Relaxed crystal structures

Zr2Mo2Si (P4/nmm), relaxed in r2SCAN:
{"group": "P4/nmm", "origin": 2, "cell": {"a": 3.334, "c": 15.959}, "sites": [["Zr", "2c", 0.25, 0.25, 0.0628], ["Zr", "2c", 0.25, 0.25, 0.2543], ["Mo", "2c", 0.25, 0.25, 0.45], ["Mo", "2c", 0.25, 0.25, 0.6414], ["Si", "2c", 0.25, 0.25, 0.8394]]}

Zr2Mo2Si (C2/m), relaxed in r2SCAN:
{"group": "C2/m", "cell": {"a": 9.093, "b": 5.228, "c": 18.995, "beta": 100.07}, "sites": [["Si", "2a", 0, 0, 0], ["Zr", "4i", 0.678, 0, 0.0298], ["Mo", "4i", 0.2131, 0, 0.1154], ["Mo", "8j", 0.9579, 0.2553, 0.1175], ["Zr", "4i", 0.7386, 0, 0.2045], ["Si", "4i", 0.0914, 0, 0.2318], ["Zr", "4i", 0.4271, 0, 0.2612], ["Si", "4i", 0.9511, 0, 0.3641], ["Mo", "8j", 0.6989, 0.2479, 0.3479], ["Zr", "4i", 0.4715, 0, 0.4243], ["Zr", "4i", 0.1683, 0, 0.4993]]}

Zr2Mo2Si (P-1), relaxed in r2SCAN:
{"group": "P-1", "cell": {"a": 5.325, "b": 5.322, "c": 44.688, "alpha": 89.47, "beta": 88.3, "gamma": 90.14}, "sites": [["Mo", "1a", 0, 0, 0], ["Mo", "1d", 0.5, 0, 0], ["Zr", "2i", 0.2446, 0.4984, 0.0215], ["Mo", "2i", 0.7393, 0.7465, 0.043], ["Mo", "2i", 0.7393, 0.2463, 0.0429], ["Zr", "2i", 0.234, -0.005, 0.0645], ["Mo", "2i", 0.9788, 0.4934, 0.0859], ["Mo", "2i", 0.4784, 0.4934, 0.0859], ["Zr", "2i", 0.7233, -0.0083, 0.1074], ["Mo", "2i", 0.2179, 0.2403, 0.1289], ["Mo", "2i", 0.2179, 0.7405, 0.1289], ["Zr", "2i", 0.7127, 0.4892, 0.1503], ["Mo", "2i", 0.9581, -0.0122, 0.1719], ["Mo", "2i", 0.4562, -0.012, 0.1719], ["Zr", "2i", 0.2017, 0.488, 0.1937], ["Mo", "2i", 0.697, 0.7376, 0.2142], ["Mo", "2i", 0.6967, 0.2357, 0.2143], ["Zr", "2i", 0.1908, -0.0109, 0.2368], ["Mo", "2i", 0.9418, 0.4897, 0.2574], ["Mo", "2i", 0.4322, 0.4904, 0.2574], ["Zr", "2i", 0.6806, 0.0162, 0.2779], ["Mo", "2i", 0.1729, 0.2411, 0.3071], ["Si", "2i", 0.1794, 0.755, 0.2956], ["Zr", "2i", 0.6754, 0.5493, 0.3132], ["Zr", "2i", 0.1608, 0.6449, 0.3571], ["Zr", "2i", 0.6621, 0.1295, 0.3564], ["Si", "2i", 0.6579, 0.6346, 0.3726], ["Si", "2i", 0.1575, 0.1446, 0.3682], ["Si", "2i", 0.9021, 0.8882, 0.406], ["Si", "2i", 0.3957, 0.3785, 0.4058], ["Zr", "2i", 0.3962, 0.8797, 0.4209], ["Zr", "2i", 0.8943, 0.3837, 0.4209], ["Zr", "2i", 0.8834, 0.8775, 0.4678], ["Zr", "2i", 0.3828, 0.3773, 0.4676], ["Si", "2i", 0.3797, 0.8758, 0.4826], ["Si", "2i", 0.879, 0.3768, 0.4826]]}

Zr2Mo2Si (C2/m), relaxed in r2SCAN:
{"group": "C2/m", "cell": {"a": 9.152, "b": 5.244, "c": 40.767, "beta": 91.83}, "sites": [["Si", "2a", 0, 0, 0], ["Zr", "4i", 0.3355, 0, 0.0135], ["Mo", "4i", 0.8376, 0, 0.0534], ["Mo", "8j", 0.0928, 0.2557, 0.0535], ["Zr", "4i", 0.3468, 0, 0.0934], ["Si", "4i", 0.0149, 0, 0.107], ["Zr", "4i", 0.6835, 0, 0.1205], ["Mo", "4i", 0.1929, 0, 0.1605], ["Mo", "8j", 0.4374, 0.2446, 0.1605], ["Zr", "4i", 0.6954, 0, 0.2004], ["Si", "4i", 0.0312, 0, 0.2139], ["Zr", "4i", 0.3656, 0, 0.2276], ["Mo", "4i", 0.8664, 0, 0.2667], ["Mo", "8j", 0.1226, 0.2557, 0.2677], ["Zr", "4i", 0.3796, 0, 0.3074], ["Si", "4i", 0.0386, 0, 0.3198], ["Zr", "4i", 0.7157, 0, 0.3334], ["Mo", "8j", 0.479, 0.2476, 0.373], ["Si", "4i", 0.2332, 0, 0.3793], ["Zr", "4i", 0.7378, 0, 0.4084], ["Zr", "4i", 0.0781, 0, 0.4411], ["Zr", "4i", 0.4048, 0, 0.4413], ["Zr", "4i", 0.747, 0, 0.4793], ["Si", "4h", 0, 0.2494, 0.5]]}

Zr2Mo2Si (P-1), relaxed in r2SCAN:
{"group": "P-1", "cell": {"a": 5.413, "b": 5.389, "c": 51.493, "alpha": 91.56, "beta": 91.44, "gamma": 73.44}, "sites": [["Zr", "2i", 0.4442, 0.7564, 0.0128], ["Si", "2i", 0.9069, 0.9062, 0.0202], ["Zr", "2i", 0.0571, 0.3688, 0.0276], ["Zr", "2i", 0.5686, 0.2585, 0.0531], ["Si", "2i", 0.7187, 0.7211, 0.0605], ["Zr", "2i", 0.1813, 0.8711, 0.0679], ["Zr", "2i", 0.0701, 0.3836, 0.0935], ["Si", "2i", 0.5329, 0.5334, 0.1009], ["Zr", "2i", 0.6824, 0.9962, 0.1083], ["Zr", "2i", 0.194, 0.8851, 0.1338], ["Si", "2i", 0.3439, 0.3476, 0.1414], ["Zr", "2i", 0.8061, 0.4979, 0.1487], ["Zr", "2i", 0.6965, 1.0103, 0.1743], ["Si", "2i", 0.1597, 0.1606, 0.1814], ["Zr", "2i", 0.3075, 0.6232, 0.189], ["Zr", "2i", 0.8185, 0.5082, 0.2146], ["Si", "2i", 0.9688, 0.9718, 0.2224], ["Zr", "2i", 0.4301, 0.1239, 0.2294], ["Zr", "2i", 0.3289, 0.6294, 0.2554], ["Si", "2i", 0.787, 0.7925, 0.2607], ["Zr", "2i", 0.9255, 0.254, 0.2699], ["Zr", "2i", 0.463, 0.1049, 0.298], ["Si", "2i", 0.5839, 0.5757, 0.3081], ["Zr", "2i", 0.0615, 0.7147, 0.3056], ["Mo", "2i", 0.8617, 0.327, 0.3444], ["Mo", "2i", 0.3433, 0.3599, 0.3478], ["Mo", "2i", 0.8226, 0.8545, 0.3491], ["Mo", "2i", 0.3478, 0.8482, 0.3492], ["Mo", "2i", 0.1051, 0.5974, 0.3909], ["Mo", "2i", 0.6096, 0.5981, 0.3917], ["Mo", "2i", 0.1044, 0.1035, 0.3912], ["Mo", "2i", 0.6081, 0.1063, 0.391], ["Mo", "2i", 0.8644, 0.3608, 0.4347], ["Mo", "2i", 0.3625, 0.361, 0.4347], ["Mo", "2i", 0.8635, 0.8625, 0.4347], ["Mo", "2i", 0.3629, 0.8616, 0.4344], ["Mo", "2i", 0.1222, 0.6204, 0.4783], ["Mo", "2i", 0.621, 0.6199, 0.4782], ["Mo", "2i", 0.1212, 0.1207, 0.4783], ["Mo", "2i", 0.6212, 0.1192, 0.4782]]}

Zr2Mo2Si (P-1), relaxed in r2SCAN:
{"group": "P-1", "cell": {"a": 5.361, "b": 5.299, "c": 58.402, "alpha": 88.33, "beta": 90.51, "gamma": 59.62}, "sites": [["Si", "2i", 0.7499, 0.5, 0], ["Zr", "2i", 0.2552, 0.9925, 0.0151], ["Zr", "2i", 0.9225, 0.6626, 0.0403], ["Zr", "2i", 0.6052, 0.2973, 0.0403], ["Zr", "2i", 0.2725, 0.9674, 0.0656], ["Si", "2i", 0.7777, 0.4599, 0.0806], ["Si", "2i", 0.2776, 0.4599, 0.0806], ["Zr", "2i", 0.7828, 0.9524, 0.0956], ["Zr", "2i", 0.4502, 0.6225, 0.1209], ["Zr", "2i", 0.1329, 0.2571, 0.1209], ["Zr", "2i", 0.8001, 0.9272, 0.1462], ["Si", "2i", 0.8054, 0.4196, 0.1612], ["Si", "2i", 0.3054, 0.4198, 0.1612], ["Zr", "2i", 0.3106, 0.9123, 0.1762], ["Zr", "2i", 0.9779, 0.5822, 0.2015], ["Zr", "2i", 0.6605, 0.217, 0.2015], ["Zr", "2i", 0.3285, 0.8871, 0.2267], ["Si", "2i", 0.8331, 0.3796, 0.2418], ["Si", "2i", 0.3331, 0.3795, 0.2418], ["Zr", "2i", 0.8381, 0.8721, 0.2568], ["Zr", "2i", 0.5173, 0.5199, 0.2825], ["Zr", "2i", 0.1778, 0.1987, 0.2825], ["Zr", "2i", 0.8752, 0.8464, 0.308], ["Si", "2i", 0.3863, 0.8405, 0.3198], ["Mo", "2i", 0.8348, 0.3301, 0.3339], ["Mo", "2i", 0.3315, 0.3369, 0.3338], ["Mo", "2i", 0.2291, 0.8212, 0.3585], ["Mo", "2i", 0.7281, 0.8219, 0.3565], ["Mo", "2i", 0.1607, 0.3109, 0.3793], ["Mo", "2i", 0.6609, 0.3103, 0.3793], ["Mo", "2i", 0.0823, 0.7996, 0.4011], ["Mo", "2i", 0.5858, 0.7998, 0.4009], ["Mo", "2i", 0.0118, 0.2886, 0.423], ["Mo", "2i", 0.5118, 0.2887, 0.423], ["Mo", "2i", 0.4363, 0.7776, 0.445], ["Mo", "2i", 0.9359, 0.7776, 0.445], ["Mo", "2i", 0.8613, 0.2667, 0.4671], ["Mo", "2i", 0.3612, 0.2664, 0.4671], ["Mo", "2i", 0.2868, 0.7554, 0.4891], ["Mo", "2i", 0.7868, 0.7555, 0.4891]]}

Zr2Mo2Si (C2/m), relaxed in r2SCAN:
{"group": "C2/m", "cell": {"a": 102.591, "b": 3.487, "c": 6.95, "beta": 90.95}, "sites": [["Mo", "4i", -0.0024, 0, 0.2488], ["Zr", "4i", 0.0155, 0.5, 0.0199], ["Zr", "4i", 0.0154, 0.5, 0.4867], ["Mo", "4i", 0.0319, 0, 0.2556], ["Mo", "4i", 0.0288, 0, 0.7565], ["Zr", "4i", 0.0466, 0.5, 0.0091], ["Zr", "4i", 0.0459, 0.5, 0.5081], ["Mo", "4i", 0.0642, 0, 0.2555], ["Mo", "4i", 0.0603, 0, 0.7581], ["Zr", "4i", 0.0781, 0.5, -0.0106], ["Zr", "4i", 0.0761, 0.5, 0.5258], ["Mo", "4i", 0.0903, 0, 0.2418], ["Mo", "4i", 0.094, 0, 0.7724], ["Zr", "4i", 0.105, 0.5, 0.4983], ["Zr", "4i", 0.1121, 0.5, 0.0159], ["Si", "4i", 0.119, 0, 0.7194], ["Mo", "4i", 0.1242, 0, 0.331], ["Mo", "4i", 0.1346, 0.5, 0.6013], ["Si", "4i", 0.1399, 0.5, 0.2302], ["Zr", "4i", 0.1426, 0, 0.932], ["Zr", "4i", 0.156, 0, 0.4329], ["Si", "4i", 0.1586, 0.5, 0.7355], ["Mo", "4i", 0.1644, 0.5, 0.11], ["Mo", "4i", 0.1745, 0, 0.8507], ["Si", "4i", 0.1804, 0, 0.2259], ["Zr", "4i", 0.183, 0.5, 0.5273], ["Zr", "4i", 0.1962, 0.5, 0.0306], ["Si", "4i", 0.1987, 0, 0.7307], ["Mo", "4i", 0.2048, 0, 0.3578], ["Mo", "4i", 0.2147, 0.5, 0.6225], ["Si", "4i", 0.2207, 0.5, 0.2496], ["Zr", "4i", 0.2233, 0, 0.9497], ["Zr", "4i", 0.2365, 0, 0.453], ["Si", "4i", 0.239, 0.5, 0.754], ["Mo", "4i", 0.2451, 0.5, 0.13]]}

Zr2Mo2Si (C2/m), relaxed in r2SCAN:
{"group": "C2/m", "cell": {"a": 9.099, "b": 5.294, "c": 18.578, "beta": 98.83}, "sites": [["Si", "2a", 0, 0, 0], ["Zr", "4i", 0.6754, 0, 0.0284], ["Mo", "4i", 0.2089, 0, 0.1189], ["Mo", "8j", 0.9548, 0.2538, 0.1182], ["Zr", "4i", 0.7378, 0, 0.209], ["Mo", "4i", 0.0852, 0, 0.2425], ["Zr", "4i", 0.4239, 0, 0.2658], ["Mo", "4i", 0.958, 0, 0.3551], ["Si", "8j", 0.7075, 0.2392, 0.3582], ["Zr", "4i", 0.4759, 0, 0.4266], ["Zr", "4i", 0.1656, 0, 0.4992]]}

Zr2Mo2Si (P21/m), relaxed in r2SCAN:
{"group": "P2_1/m", "cell": {"a": 7.184, "b": 3.385, "c": 14.87, "beta": 101.55}, "sites": [["Zr", "2e", 0.0086, 0.25, 0.4063], ["Zr", "2e", 0.2442, 0.25, 0.7703], ["Zr", "2e", 0.4568, 0.25, 0.3155], ["Zr", "2e", 0.696, 0.25, 0.8716], ["Mo", "2e", 0.0158, 0.25, 0.1695], ["Mo", "2e", 0.1388, 0.25, 0.9734], ["Mo", "2e", 0.585, 0.25, 0.0664], ["Mo", "2e", 0.6424, 0.25, 0.5366], ["Si", "2e", 0.2866, 0.25, 0.5785], ["Si", "2e", 0.8455, 0.25, 0.7073]]}
